Trigonal Zn4As2S from first principles

Zn4As2S was derived from Mg4As2Se (P-6m2; itself a randomly generated crystal) by replacing Se by S, then rearranging the As and S atoms into a pattern of space group P3m1, then replacing Mg by Zn.

We optimised the atoms and lattice with plane-wave PBEsol in our DFT code, keeping the symmetry. For comparison we relaxed it with the machine-learned potential SevenNet-0.

Computing times, on virtual CPUs of a shared Intel Xeon (Granite Rapids) server
Method | k-points | One run
PBEsol (our DFT code) | 10×10×3 | 36 s on 1 CPU
LAK (VASP) | 10×10×3 | not given
HSE06 (VASP) | 5×5×2 | not given
SevenNet-0 | n/a | under 1 s on 1 CPU
One run is the wall time to compute the 7-atom cell from scratch, at fixed geometry with those k-points, plus any analysis of its bands, orbitals and charges, which differs between methods.

A machine-learned potential finds that this structure, once disturbed, distorts and gains at least 8 meV per atom. The density of states is a broadened average over interpolated bands, and can be 20% or more from the value at the Fermi level itself. The formation energy's elemental references include the S8 molecule.

data_Zn4As2S
_symmetry_space_group_name_H-M 'P3m1'
_symmetry_Int_Tables_number 156
_cell_length_a 4.102
_cell_length_b 4.102
_cell_length_c 10.864
_cell_angle_alpha 90
_cell_angle_beta 90
_cell_angle_gamma 120
loop_
_atom_site_label
_atom_site_fract_x
_atom_site_fract_y
_atom_site_fract_z
Zn1 0.6667 0.3333 0.2543
Zn2 0.6667 0.3333 0.7287
Zn3 0.3333 0.6667 0.4887
Zn4 0.3333 0.6667 0.0045
As1 0.3333 0.6667 0.214
S1 0.3333 0.6667 0.8026
As2 0.6667 0.3333 0.5071

Property | PBEsol | SevenNet-0
Formation energy (eV/atom) | −0.148 | −0.234
Volume per atom (Å³) | 22.62 | 23.54
Density of states at E_F (states/eV per atom) | 0.10 | n/a
Highest phonon at Γ (cm⁻¹) | 385 | 370

It has no band gap in PBEsol, and the states at the Fermi level are mainly As p and Zn p. Local-orbital LDA in the program SIESTA disagrees on the formation energy, giving −0.025 eV/atom.

At 0 K, PBEsol finds it unstable, with imaginary vibration at the zone centre (down to 38i cm⁻¹).